Relaxed structures from a DFT study of interstitial O in a stack of amorphous HfO2 and amorphous SiO2 between TiN(001) electrodes with 1.7 more O per nm²

They can include metastable forms and reference structures, such as a clean host or a free molecule. Learned potentials proposed many of the starting structures, and made any amorphous part.

A periodic cell (Hf35N65O123Si24Ti65), relaxed in r2SCAN:
312
Lattice="10.79 0 0 0 10.79 0 -0.2897 2.055 31.5144" pbc="T T T"
N 5.558 4.404 0.025
N 0.587 7.71 0.006
N 8.886 9.395 0.036
N 2.266 10.208 0.031
N 6.407 0.282 0.053
N 3.954 1.931 0.054
N 8.079 2.728 0.11
Ti 3.51 4 0.144
N 9.723 5.265 0.075
Ti 1.025 5.68 0.138
Ti 5.14 6.477 0.142
N 7.209 6.867 0.075
Ti 2.673 8.128 0.14
N 4.707 8.538 0.061
Ti 4.331 10.618 0.071
Ti 5.986 2.317 0.168
Ti 6.442 0.247 2.148
N 8.501 0.671 2.102
Ti 10.573 1.081 2.07
N 1.835 1.5 2.082
Ti 3.883 1.892 2.135
N 6.003 2.325 2.129
Ti 8.138 2.736 2.128
N 10.153 3.162 2.09
Ti 1.396 3.525 2.129
N 3.501 3.987 2.123
N 7.656 4.81 2.109
Ti 9.695 5.236 2.12
N 1.001 5.651 2.11
Ti 3.076 6.061 2.13
N 5.168 6.483 2.123
Ti 7.276 6.907 2.132
N 9.31 7.316 2.097
Ti 0.54 7.753 2.135
N 2.658 8.148 2.114
Ti 4.768 8.573 2.149
N 6.835 8.971 2.088
Ti 8.902 9.396 2.109
N 0.176 9.811 2.072
Ti 2.227 10.257 2.116
N 4.336 10.63 2.117
Ti 5.619 4.411 2.162
N 10.565 1.088 4.234
Ti 6.003 2.317 4.225
N 8.078 2.739 4.245
N 1.423 3.571 4.234
Ti 3.496 3.99 4.229
N 5.586 4.401 4.244
N 9.727 5.233 4.236
Ti 1.016 5.661 4.208
N 3.088 6.067 4.248
Ti 5.159 6.48 4.234
N 7.249 6.891 4.248
N 0.597 7.733 4.228
Ti 2.671 8.141 4.233
N 4.763 8.554 4.243
Ti 6.846 8.976 4.213
N 8.904 9.383 4.227
N 2.256 10.223 4.245
Ti 4.338 10.632 4.247
N 6.423 11.035 4.245
Ti 8.494 0.673 4.298
Ti 1.844 1.496 4.291
N 3.912 1.913 4.251
Ti 10.142 3.151 4.283
Ti 7.667 4.807 4.273
Ti 9.317 7.306 4.28
Ti 0.182 9.806 4.251
N 5.999 2.316 6.349
Ti 1.4 3.583 6.346
N 3.497 3.997 6.335
Ti 5.59 4.412 6.324
Ti 9.726 5.234 6.339
N 5.178 6.476 6.343
Ti 0.593 7.729 6.325
N 2.689 8.143 6.345
Ti 4.799 8.542 6.333
Ti 8.901 9.366 6.343
Ti 6.431 11.004 6.337
N 8.495 0.66 6.381
Ti 10.571 1.071 6.379
N 1.839 1.502 6.379
Ti 3.911 1.931 6.395
Ti 8.068 2.74 6.366
N 10.136 3.152 6.399
N 7.659 4.811 6.386
N 1.013 5.659 6.357
Ti 3.106 6.066 6.379
Ti 7.246 6.894 6.372
N 9.323 7.3 6.396
N 6.848 8.959 6.396
N 0.189 9.797 6.379
Ti 2.261 10.214 6.374
N 4.344 10.624 6.361
Ti 1.8 1.536 8.436
Ti 5.994 2.335 8.435
N 1.394 3.613 8.44
Ti 3.481 4.036 8.396
N 5.567 4.397 8.368
N 9.74 5.219 8.425
Ti 5.207 6.49 8.42
N 0.612 7.731 8.429
Ti 2.694 8.148 8.425
N 4.817 8.568 8.401
N 8.919 9.361 8.424
Ti 4.396 10.557 8.357
Ti 8.462 0.618 8.456
N 3.907 1.911 8.519
Ti 10.139 3.207 8.47
Ti 7.652 4.746 8.495
Ti 0.98 5.689 8.468
Ti 9.358 7.283 8.509
Ti 0.191 9.736 8.466
N 6.409 11.005 8.455
N 10.57 1.074 8.555
N 8.062 2.717 8.577
N 3.117 6.075 8.551
N 7.257 6.877 8.568
N 2.306 10.218 8.588
Ti 6.877 9.013 8.695
O 5.921 2.399 10.412
O 2.943 8.075 10.39
O 3.211 4.04 10.517
O 7.609 4.706 10.497
O 1.082 5.825 10.532
O 5.239 6.418 10.49
O 0.307 9.862 10.458
O 8.51 11.415 10.467
O 1.726 1.89 10.562
O 10.113 3.017 10.646
O 9.236 7.074 10.554
O 7.127 8.848 10.644
Hf 3.9 2.07 10.695
Hf 3.311 6.145 10.844
Hf 7.219 6.701 10.876
Hf 10.613 0.983 11.044
Hf 7.82 2.66 11.064
Hf 2.178 9.72 11.231
O 3.921 10.848 11.31
Hf 1.086 3.95 11.417
Hf 10.552 7.049 12.048
Hf 7.896 10.139 12.171
O 1.475 8.146 12.408
O 6.825 1.144 12.531
O 1.242 11.095 12.491
O 9.379 1.164 12.613
O 4.21 2.329 12.62
O 10.52 5.012 12.579
O 2.54 5.409 12.589
O 9.408 8.779 12.767
O 7.916 3.485 12.919
O 7.095 6.642 12.917
O 6.096 9.533 13.072
O 1.491 3.033 13.316
O 5.108 4.68 13.289
Hf 4.867 11.294 13.346
O 4.131 7.498 13.372
Hf 3.433 3.913 13.949
Hf 2.293 7.144 14.016
Hf 6.886 4.796 14.063
O -0.128 6.997 14.115
Hf 8.14 1.791 14.19
Hf 5.881 7.835 14.165
Hf 1.714 1.068 14.295
O 3.222 10.314 14.29
O 8.269 10.444 14.347
Hf 10.585 4.593 14.629
O 3.527 1.958 14.799
Hf 9.89 8.868 14.825
O 9.885 2.716 14.88
O 1.842 5.378 14.97
O 0.187 10.665 14.984
O 5.924 11.636 15.037
O 8.708 5.336 15.149
O 6.915 3.236 15.442
O 7.878 8.233 15.446
O 1.587 8.398 15.44
O 6.191 6.177 15.485
O 4.243 4.073 15.813
O 5.336 9.11 15.753
O 3.529 7.139 16.121
Hf 7.114 10.245 16.149
O 8.281 1.277 16.225
O 1.302 1.938 16.28
Hf 3.381 9.321 16.279
Hf 4.775 2.122 16.415
O 0.096 4.919 16.648
Hf 10.293 11.797 16.593
Hf 8.235 6.581 16.681
O 10.118 7.531 16.693
Hf 1.444 6.498 16.887
O 9.268 9.926 16.861
O 3.44 11.244 16.919
Hf 4.724 5.695 17.028
Hf 7.763 2.945 17.397
O 6.28 11.926 17.536
O 2.767 5.224 17.724
O 9.713 2.555 17.844
O 5.938 3.973 17.794
O 6.567 6.771 17.858
O 1.488 8.425 17.994
O 8.527 4.898 18.123
O 6.847 9.527 18.103
O 0.574 10.927 18.127
Hf 2.087 1.59 18.159
O 3.907 2.558 18.305
Hf 10.207 8.883 18.308
Hf 10.615 4.259 18.544
O 4.006 9.145 18.463
O 4.338 6.56 18.829
O 0.762 6.095 18.863
O 8.85 7.527 19.023
O 1.346 3.169 19.103
Hf 5.638 8.058 19.09
O 7.393 2.307 19.345
Hf 7.012 11.063 19.38
Hf 5.464 3.142 19.527
Hf 2.324 9.156 19.65
Hf 2.593 5.734 19.794
O 8.917 10.455 19.91
O 2.619 11.285 19.983
Hf 8.202 5.927 20.055
O 5.235 11.938 20.128
O 0.28 9.175 20.272
O 9.846 4.663 20.519
O 6.761 4.449 20.609
O 4.318 4.636 20.57
O 2.763 7.573 20.593
O 6.306 9.47 20.631
O 6.086 6.837 20.718
Si 3.864 11.633 20.949
Si 9.953 10.039 21.105
Si 5.598 5.398 21.281
O 1.521 5.088 21.39
O 4.133 10.235 21.727
Si 0.113 4.504 21.833
O -0.096 11.258 21.836
O 3.767 2.151 21.914
O 8.32 6.363 21.944
Si 5.7 9.851 22.08
O 0.255 2.945 22.239
O 9.238 9.152 22.262
O 6.512 11.19 22.53
Si 0.419 1.528 22.934
O 5.504 5.231 22.873
O 10.226 5.168 23.153
O 5.678 8.776 23.274
O 1.964 11.958 23.314
Si 8.832 5.952 23.404
Si 3.351 1.95 23.51
O 6.495 2.862 23.48
O 0.627 8.508 23.573
Si 9.794 8.68 23.723
Si 6.196 12.108 23.85
Si 6.294 4.388 24.026
O 3.191 9.21 24.03
O 7.741 5.068 24.232
O 9.102 7.32 24.219
O 4.596 11.913 24.154
O 3.163 3.251 24.443
O 10.446 12.163 24.352
Si 4.62 8.595 24.487
Si 1.744 8.903 24.683
O 4.341 7.038 24.829
O 9.523 9.793 24.861
O 7.079 11.549 25.043
O 5.375 4.306 25.366
O 1.238 10.236 25.429
Si 10.555 10.92 25.407
O 1.937 7.683 25.74
Si 3.83 3.96 25.762
O 5.125 9.239 25.889
O 2.951 5.271 26.1
Si 3.273 6.826 26.055
Si 7.164 11.608 26.664
O 10.259 11.389 26.895
O 7.893 2.22 26.979
O 3.752 3.141 27.144
O 7.864 10.226 27.143
O 5.637 11.759 27.2
O 3.969 7.419 27.409
Si 4.908 8.753 27.444
O 8.233 4.819 27.591
O 8.671 7.512 27.607
O 1.72 12.433 27.652
O 10.208 3.024 27.838
Si 8.608 3.279 27.977
Si 0.133 12.366 28.006
Si 7.902 8.896 28.096
O 6.315 8.48 28.156
O 4.175 9.924 28.317
Si 2.844 2.562 28.364
Si 8.549 6.136 28.518
Si 5.019 11.302 28.621
O 3.954 12.426 29.219
O 2.102 3.529 29.403
O 9.817 5.657 29.436
O 8.119 2.927 29.477
O 8.672 9.294 29.462
O -0.084 11.79 29.481
O 7.357 6.5 29.562
O 6.259 11.073 29.589
Ti 8.175 2.764 31.286
Ti 1.631 3.572 31.261
Ti 9.915 5.268 31.251
Ti 8.973 9.344 31.262
Ti -0.11 11.83 31.32
Ti 7.312 6.837 31.368
Ti 6.528 11.053 31.442
N 10.297 3.179 31.507
N 1.155 5.632 31.501
N 2.795 8.122 31.496

A periodic cell (Hf35N65O123Si24Ti65), relaxed in r2SCAN:
312
Lattice="10.79 0 0 0 10.79 0 -0.2897 2.055 31.5144" pbc="T T T"
N 5.54 4.396 0.026
N 0.571 7.703 0.012
N 8.865 9.391 0.039
N 2.249 10.203 0.04
N 6.388 0.272 0.05
N 3.937 1.923 0.057
N 8.061 2.721 0.107
Ti 3.49 3.994 0.149
N 9.704 5.257 0.079
Ti 1.007 5.673 0.143
Ti 5.121 6.471 0.149
N 7.191 6.86 0.073
Ti 2.65 8.121 0.148
N 4.689 8.53 0.062
Ti 4.316 10.609 0.084
Ti 5.966 2.31 0.171
Ti 6.42 0.241 2.148
N 8.479 0.666 2.104
Ti 10.552 1.076 2.082
N 1.816 1.494 2.087
Ti 3.866 1.884 2.138
N 5.983 2.318 2.133
Ti 8.115 2.728 2.123
N 10.133 3.154 2.09
Ti 1.376 3.517 2.135
N 3.481 3.981 2.126
N 7.636 4.804 2.109
Ti 9.671 5.228 2.128
N 0.982 5.644 2.113
Ti 3.058 6.057 2.131
N 5.147 6.477 2.126
Ti 7.251 6.901 2.126
N 9.289 7.311 2.095
Ti 0.523 7.751 2.141
N 2.638 8.142 2.122
N 6.814 8.965 2.096
Ti 8.879 9.389 2.114
N 0.156 9.805 2.076
Ti 2.211 10.25 2.118
N 4.316 10.624 2.124
Ti 5.602 4.404 2.167
Ti 4.747 8.567 2.157
N 10.543 1.083 4.238
Ti 5.979 2.31 4.226
N 1.4 3.564 4.235
Ti 3.472 3.983 4.228
N 5.563 4.396 4.245
N 9.704 5.228 4.234
Ti 0.999 5.652 4.213
Ti 5.135 6.475 4.222
N 7.225 6.885 4.248
N 0.575 7.728 4.231
Ti 2.647 8.135 4.237
N 4.738 8.55 4.248
Ti 6.822 8.972 4.236
N 8.883 9.381 4.224
Ti 4.313 10.629 4.248
N 6.4 11.033 4.248
Ti 8.469 0.669 4.298
Ti 1.825 1.492 4.296
N 3.89 1.907 4.26
N 8.054 2.735 4.251
Ti 10.119 3.146 4.282
Ti 7.642 4.805 4.275
N 3.066 6.06 4.256
Ti 9.295 7.302 4.272
Ti 0.161 9.805 4.255
N 2.234 10.217 4.261
N 5.971 2.315 6.347
Ti 1.377 3.573 6.347
N 3.471 3.988 6.333
Ti 5.561 4.402 6.32
Ti 9.702 5.231 6.326
N 5.15 6.473 6.333
Ti 0.581 7.728 6.326
N 2.663 8.138 6.349
Ti 4.754 8.543 6.333
Ti 8.896 9.369 6.333
Ti 6.399 11.014 6.347
N 8.468 0.66 6.379
Ti 10.547 1.069 6.374
N 1.815 1.496 6.384
Ti 3.889 1.918 6.415
Ti 8.038 2.744 6.391
N 10.111 3.149 6.395
N 7.632 4.808 6.371
N 0.989 5.651 6.357
Ti 3.087 6.064 6.403
Ti 7.21 6.879 6.391
N 9.3 7.299 6.381
N 6.822 8.961 6.393
N 0.168 9.796 6.38
Ti 2.236 10.206 6.407
N 4.319 10.619 6.371
Ti 8.442 0.623 8.438
Ti 1.762 1.542 8.441
Ti 5.956 2.324 8.426
Ti 10.121 3.203 8.447
Ti 3.456 4.009 8.381
N 5.537 4.399 8.372
N 9.711 5.218 8.417
Ti 5.17 6.484 8.407
N 0.588 7.724 8.437
Ti 2.672 8.129 8.426
N 4.778 8.557 8.409
N 8.905 9.367 8.414
Ti 4.383 10.549 8.383
N 3.873 1.898 8.53
N 1.367 3.6 8.459
Ti 7.622 4.763 8.454
Ti 0.94 5.671 8.45
N 3.081 6.06 8.547
N 7.238 6.877 8.548
Ti 9.355 7.289 8.465
Ti 6.853 9.016 8.539
Ti 0.137 9.736 8.464
N 6.385 11.022 8.471
N 10.543 1.077 8.555
N 8.035 2.725 8.61
N 2.282 10.204 8.705
O 5.861 2.451 10.46
O 7.593 4.75 10.5
O 5.202 6.436 10.534
O 9.248 7.089 10.539
O 2.898 8.041 10.455
O 0.208 9.866 10.474
O 8.531 11.459 10.49
O 1.691 1.86 10.591
O 3.145 3.991 10.586
O 1.032 5.784 10.586
O 7.151 8.886 10.6
Hf 3.88 2.058 10.669
O 10.107 3.024 10.685
Hf 3.273 6.086 10.715
Hf 7.191 6.773 10.733
Hf 7.792 2.751 10.939
Hf 2.166 9.767 11.044
Hf 10.606 0.974 11.094
O 3.967 10.813 11.23
Hf 1.05 3.898 11.404
Hf 10.487 7.037 12.036
Hf 7.906 10.138 12.014
O 1.384 8.13 12.431
O 6.841 1.144 12.479
O 1.3 11.032 12.498
O 9.454 1.136 12.728
O 4.013 2.153 12.707
O 10.539 5.023 12.662
O 2.645 5.478 12.668
O 9.387 8.842 12.702
O 7.988 3.497 12.857
O 7.181 6.673 12.852
O 6.129 9.516 12.935
O 5.137 4.495 13.094
Hf 4.934 11.174 13.219
O 1.519 3.033 13.33
O 4.199 7.674 13.725
Hf 6.854 4.853 13.83
Hf 3.45 3.848 13.879
Hf 2.359 7.155 13.882
Hf 8.058 1.778 14.094
O 10.316 6.985 14.189
Hf 6.112 7.917 14.17
Hf 1.817 1.037 14.285
O 3.351 10.368 14.293
O 8.229 10.423 14.406
Hf 10.518 4.878 14.671
Hf 9.785 9.011 14.711
O 5.973 11.636 14.94
O 3.541 2.067 15.042
O 0.152 10.719 15.009
O 9.666 3.01 15.092
O 1.656 5.565 15.093
O 6.763 3.249 15.188
O 6.037 6.184 15.222
O 1.727 8.431 15.367
O 8.489 5.229 15.538
O 7.97 8.185 15.515
O 4.195 4.258 15.76
O 5.471 9.098 15.769
O 1.268 1.948 16.119
O 8.191 1.492 16.227
Hf 3.505 9.264 16.174
Hf 7.122 10.313 16.25
Hf 5.1 2.287 16.256
Hf 10.245 1.166 16.549
O 3.451 7.068 16.455
O 10.299 8.029 16.699
Hf 8.182 3.502 16.819
O 10.605 5.524 16.799
Hf 4.967 5.729 16.843
Hf 1.364 6.92 16.834
Hf 8.616 6.787 16.941
O 3.187 11.015 16.952
O 9.123 10.22 17.07
O 6.202 3.957 17.509
O 6.084 11.579 17.506
O 6.69 6.774 17.719
O 9.944 2.847 17.763
Hf 2.249 1.636 17.936
O 1.81 3.707 17.866
O 4.149 2.541 18.125
O 1.518 8.658 18.113
O 6.946 9.338 18.156
O 0.512 11.192 18.151
O 8.664 5 18.316
Hf 10.312 9.301 18.414
O 4.112 9.042 18.475
Hf -0.011 4.466 18.572
O 1.408 6.089 18.743
O 4.387 6.237 18.723
O 9.131 7.508 18.991
O 7.534 2.179 19.077
Hf 5.687 7.952 19.053
Hf 5.808 3.123 19.308
Hf 7.043 11.017 19.293
O 1.797 3.556 19.355
Hf 2.534 9.234 19.735
O 9.005 10.373 19.938
O 2.735 11.407 19.851
Hf 2.857 5.741 20.09
O 5.366 12.046 20.15
Hf 8.376 5.992 20.16
O 0.467 9.355 20.39
O 7.019 4.358 20.577
O 4.547 4.517 20.601
O 10.133 4.847 20.585
O 6.266 6.703 20.625
O 6.289 9.416 20.591
O 3.096 7.621 20.661
Si 3.939 11.754 20.878
Si 10.017 10.073 21.196
Si 5.835 5.259 21.279
O 1.698 5.233 21.646
O 4.122 10.287 21.597
O 3.762 2.176 21.931
O 10.557 11.379 21.943
Si 0.273 4.604 21.987
Si 5.671 9.841 22.021
O 8.377 6.299 22.073
O 0.396 3.02 22.284
O 9.305 9.096 22.275
O 6.508 11.148 22.515
O 5.709 5.202 22.87
Si 0.445 1.592 23.006
O 5.621 8.752 23.197
O 10.318 5.203 23.293
O 1.975 11.919 23.309
Si 3.365 1.914 23.513
O 6.561 2.813 23.516
Si 8.89 5.934 23.55
O 0.644 8.486 23.619
Si 9.819 8.682 23.772
Si 6.22 12.057 23.851
O 3.189 9.222 24.018
Si 6.381 4.333 24.082
O 4.615 11.873 24.136
O 9.11 7.341 24.309
O 7.83 5.001 24.356
O 10.511 12.26 24.443
O 3.172 3.206 24.456
Si 4.614 8.577 24.454
Si 1.763 8.913 24.715
O 4.325 7.019 24.776
O 9.549 9.863 24.83
O 7.093 11.489 25.043
O 5.387 4.281 25.361
O 1.253 10.25 25.445
Si -0.209 10.96 25.441
Si 3.839 3.935 25.767
O 1.968 7.694 25.766
O 5.15 9.201 25.85
Si 3.295 6.806 26.038
O 2.957 5.255 26.063
Si 7.176 11.586 26.669
O 10.26 11.372 26.933
O 7.892 2.211 26.958
O 7.884 10.21 27.145
O 3.759 3.139 27.155
O 5.644 11.738 27.189
O 4.022 7.378 27.377
Si 4.935 8.732 27.418
O 8.22 4.81 27.593
O 8.686 7.498 27.613
O 1.711 12.443 27.638
O 10.195 3.021 27.839
Si 8.593 3.268 27.981
Si 0.131 12.373 28.032
O 6.333 8.471 28.139
Si 7.922 8.884 28.108
O 4.177 9.898 28.272
Si 2.839 2.552 28.371
Si 8.544 6.123 28.53
Si 5.013 11.278 28.608
O 3.941 12.395 29.203
O 2.098 3.517 29.407
O 9.807 5.637 29.445
O 8.096 2.905 29.471
O 8.678 9.286 29.472
O -0.077 11.794 29.498
O 7.346 6.498 29.559
O 6.244 11.049 29.583
Ti 8.155 2.752 31.291
Ti 1.616 3.563 31.277
Ti 9.895 5.254 31.269
Ti 8.96 9.337 31.285
Ti -0.127 11.832 31.344
Ti 7.296 6.831 31.37
Ti 6.509 11.046 31.444
N 10.278 3.171 31.51
N 1.138 5.625 31.509
N 2.774 8.115 31.497

A periodic cell (Hf35N65O123Si24Ti65), relaxed in r2SCAN:
312
Lattice="10.79 0 0 0 10.79 0 -0.2897 2.055 31.5144" pbc="T T T"
N 10.592 1.139 -0.001
N 5.566 4.418 0.033
N 0.593 7.723 0.017
N 8.888 9.406 0.041
N 2.277 10.221 0.033
N 6.415 0.293 0.056
N 3.962 1.946 0.058
N 8.085 2.74 0.113
N 9.729 5.279 0.084
Ti 1.031 5.696 0.148
N 7.217 6.88 0.084
Ti 2.679 8.142 0.149
N 4.714 8.55 0.072
Ti 4.337 10.628 0.082
Ti 5.994 2.333 0.172
Ti 3.515 4.015 0.151
Ti 5.145 6.491 0.154
N 8.507 0.686 2.107
Ti 10.577 1.098 2.073
N 1.842 1.517 2.081
Ti 3.89 1.912 2.138
N 6.01 2.34 2.134
Ti 8.144 2.752 2.134
N 10.159 3.178 2.096
Ti 1.402 3.54 2.137
N 3.507 4.004 2.131
N 7.662 4.826 2.117
Ti 9.698 5.253 2.128
N 1.007 5.666 2.12
Ti 3.084 6.077 2.138
N 5.174 6.498 2.136
Ti 7.28 6.921 2.14
N 9.315 7.331 2.108
Ti 0.543 7.764 2.145
N 2.664 8.162 2.121
N 6.84 8.985 2.099
Ti 8.906 9.409 2.119
N 0.181 9.826 2.074
Ti 2.233 10.274 2.128
N 4.344 10.646 2.119
Ti 6.45 0.262 2.155
Ti 5.625 4.428 2.17
Ti 4.779 8.585 2.16
N 10.57 1.105 4.237
Ti 6.012 2.337 4.233
N 1.428 3.592 4.242
Ti 3.501 4.013 4.235
N 9.732 5.251 4.246
Ti 1.021 5.68 4.215
Ti 5.162 6.5 4.243
N 0.602 7.75 4.239
Ti 2.676 8.155 4.24
Ti 6.849 8.991 4.234
N 8.911 9.4 4.239
Ti 0.185 9.82 4.237
N 2.261 10.24 4.239
Ti 4.345 10.65 4.237
Ti 8.501 0.69 4.305
Ti 1.846 1.518 4.285
N 3.918 1.932 4.252
N 8.084 2.756 4.252
Ti 10.145 3.171 4.292
N 5.591 4.42 4.254
Ti 7.671 4.826 4.285
N 3.092 6.087 4.264
N 7.253 6.908 4.262
Ti 9.322 7.322 4.295
N 4.767 8.572 4.255
N 6.428 11.053 4.251
N 3.5 4.021 6.343
Ti 5.587 4.436 6.337
Ti 0.603 7.754 6.339
Ti 4.789 8.563 6.348
Ti 2.266 10.237 6.346
Ti 6.436 11.024 6.344
N 8.5 0.677 6.382
Ti 10.578 1.082 6.384
N 1.843 1.526 6.371
Ti 3.915 1.955 6.396
N 6.005 2.338 6.351
Ti 8.073 2.761 6.374
N 10.142 3.172 6.405
Ti 1.407 3.61 6.351
N 7.663 4.83 6.396
Ti 9.736 5.259 6.353
N 1.017 5.683 6.375
Ti 3.107 6.088 6.405
N 5.178 6.5 6.358
Ti 7.246 6.91 6.396
N 9.328 7.32 6.411
N 2.692 8.166 6.367
N 6.85 8.978 6.418
Ti 8.913 9.381 6.355
N 0.198 9.816 6.392
N 4.349 10.647 6.37
Ti 8.477 0.63 8.448
Ti 1.802 1.544 8.422
Ti 6.01 2.345 8.437
N 1.398 3.64 8.442
Ti 3.475 4.079 8.407
N 5.565 4.423 8.377
N 9.744 5.239 8.441
Ti 5.186 6.516 8.444
N 0.616 7.751 8.45
N 4.801 8.593 8.434
N 8.942 9.378 8.434
N 2.301 10.252 8.433
Ti 4.377 10.579 8.387
N 3.908 1.941 8.49
Ti 10.146 3.234 8.47
Ti 7.652 4.765 8.5
Ti 0.986 5.714 8.498
Ti 9.371 7.308 8.518
Ti 2.692 8.193 8.479
Ti 0.232 9.751 8.521
N 6.411 11.03 8.456
N 10.579 1.081 8.567
N 8.072 2.734 8.585
N 3.108 6.114 8.6
N 7.258 6.892 8.585
Ti 6.864 9.035 8.652
O 5.93 2.426 10.399
O 7.611 4.726 10.509
O 5.214 6.459 10.515
O 2.843 8.146 10.482
O 0.506 9.882 10.486
O 8.524 11.404 10.45
O 1.722 1.925 10.558
Hf 3.892 2.086 10.625
O 3.196 4.073 10.556
O 1.07 5.817 10.6
O 9.251 7.075 10.596
O 7.149 8.865 10.631
O 10.118 3.039 10.651
Hf 7.206 6.726 10.843
Hf 3.285 6.207 10.898
Hf 10.612 0.976 10.997
Hf 7.838 2.679 11.061
O 3.932 10.854 11.128
Hf 1.093 3.923 11.429
Hf 2.25 9.716 11.666
Hf 10.467 6.992 12.145
Hf 7.906 10.139 12.114
O 6.812 1.142 12.469
O 1.06 11.18 12.511
O 9.32 1.216 12.592
O 4.252 2.288 12.556
O 1.379 8.03 12.627
O 10.55 4.965 12.676
O 2.577 5.396 12.687
O 9.432 8.842 12.754
O 7.922 3.513 12.925
O 7.135 6.651 12.925
O 6.114 9.525 13.019
O 5.13 4.61 13.087
Hf 4.882 11.254 13.238
O 1.574 2.952 13.298
O 4.173 7.492 13.274
O 3.092 10.266 13.63
Hf 3.495 3.783 13.797
Hf 6.797 4.835 13.982
Hf 8.044 1.763 14.15
Hf 2.43 7.093 14.099
O 10.141 6.889 14.234
Hf 5.885 7.856 14.167
Hf 1.73 1.031 14.286
O 8.258 10.419 14.374
O 3.619 1.787 14.725
Hf 10.429 4.768 14.729
Hf 9.776 8.925 14.822
O 5.961 11.556 14.936
O 9.686 2.839 15.014
O 1.596 5.487 15.043
O 0.155 10.697 14.998
O 6.709 3.144 15.278
O 5.883 6.14 15.293
O 7.862 8.174 15.527
O 1.641 8.412 15.459
O 8.431 5.112 15.603
O 4.146 4.017 15.694
O 5.242 9.092 15.75
O 3.48 7.053 16.093
O 1.278 2.007 16.21
Hf 7.057 10.219 16.172
O 8.164 1.354 16.271
Hf 4.902 2.089 16.265
Hf 10.223 1.096 16.544
Hf 3.344 9.174 16.589
O 3.241 11.114 16.748
O -0.074 5.127 16.779
O 10.25 7.746 16.776
Hf 4.708 5.617 16.935
Hf 1.427 6.55 16.94
Hf 8.446 6.694 16.936
O 9.211 10.028 16.895
Hf 7.981 3.331 17.014
O 6.015 11.535 17.473
O 6.029 3.98 17.579
O 2.756 5.197 17.706
O 6.592 6.747 17.708
O 9.793 2.699 17.768
Hf 2.12 1.621 18.049
O 4.007 2.488 18.148
O 1.656 8.538 18.067
O 6.961 9.374 18.101
O 0.52 11.014 18.09
O 8.578 4.951 18.31
Hf 10.292 9.104 18.337
O 4.107 9.141 18.566
Hf -0.104 4.288 18.654
O 4.39 6.529 18.758
O 7.428 2.244 18.94
O 0.852 6.137 18.949
O 8.921 7.512 19.009
O 1.439 3.179 19.096
Hf 5.743 7.971 19.065
Hf 7.022 11.033 19.235
Hf 5.637 3.117 19.326
Hf 2.692 5.688 19.794
Hf 2.447 9.149 19.826
O 8.984 10.395 19.868
O 2.699 11.33 19.893
O 5.341 12 20.125
Hf 8.313 5.937 20.159
O 0.386 9.246 20.327
O 4.443 4.556 20.473
O 6.897 4.334 20.571
O 9.958 4.669 20.62
O 6.23 6.707 20.642
O 2.916 7.511 20.648
O 6.346 9.444 20.585
Si 3.927 11.687 20.882
Si 9.976 10.047 21.129
Si 5.714 5.268 21.231
O 1.642 5.075 21.435
O 4.149 10.232 21.608
O 3.781 2.133 21.917
Si 0.235 4.518 21.923
O -0.166 11.309 21.872
Si 5.716 9.835 22.017
O 8.373 6.33 22.05
O 0.366 2.958 22.314
O 9.271 9.118 22.26
O 6.522 11.155 22.515
O 5.606 5.165 22.825
Si 0.454 1.521 22.977
O 10.329 5.183 23.237
O 5.662 8.749 23.201
O 1.992 11.878 23.304
Si 3.37 1.896 23.503
O 6.555 2.815 23.486
Si 8.907 5.922 23.501
O 0.652 8.517 23.564
Si 9.821 8.673 23.738
Si 6.225 12.065 23.843
Si 6.354 4.34 24.025
O 3.206 9.207 24.002
O 4.624 11.87 24.14
O 7.801 5.016 24.287
O 9.154 7.315 24.282
O 3.169 3.192 24.442
Si 4.636 8.577 24.444
O 10.503 12.174 24.404
Si 1.77 8.896 24.68
O 4.359 7.019 24.777
O 9.549 9.807 24.851
O 7.106 11.51 25.039
O 5.389 4.274 25.331
Si -0.204 10.911 25.437
O 1.262 10.211 25.454
Si 3.846 3.926 25.743
O 1.966 7.66 25.712
O 5.156 9.215 25.842
Si 3.305 6.801 26.016
O 2.975 5.249 26.055
Si 7.188 11.598 26.661
O 10.277 11.366 26.923
O 7.907 2.218 26.966
O 3.77 3.132 27.138
O 7.893 10.221 27.144
O 5.66 11.747 27.191
O 4.007 7.397 27.363
Si 4.935 8.74 27.406
O 8.243 4.819 27.597
O 8.697 7.508 27.611
O 1.729 12.437 27.647
O 10.216 3.019 27.834
Si 8.615 3.275 27.977
Si 0.146 12.367 28.021
O 6.336 8.473 28.127
Si 7.924 8.891 28.097
O 4.192 9.907 28.274
Si 2.858 2.557 28.361
Si 8.562 6.135 28.528
Si 5.029 11.286 28.607
O 3.962 12.407 29.204
O 2.125 3.527 29.402
O 9.828 5.657 29.445
O 8.124 2.921 29.474
O 8.68 9.295 29.467
O -0.067 11.802 29.497
O 7.369 6.511 29.565
O 6.257 11.058 29.59
Ti 8.178 2.774 31.289
Ti 1.645 3.583 31.263
Ti 9.923 5.277 31.263
Ti 8.978 9.357 31.27
Ti -0.101 11.842 31.34
Ti 7.321 6.85 31.374
Ti 6.535 11.065 31.445
N 1.164 5.646 31.505
N 2.801 8.137 31.503
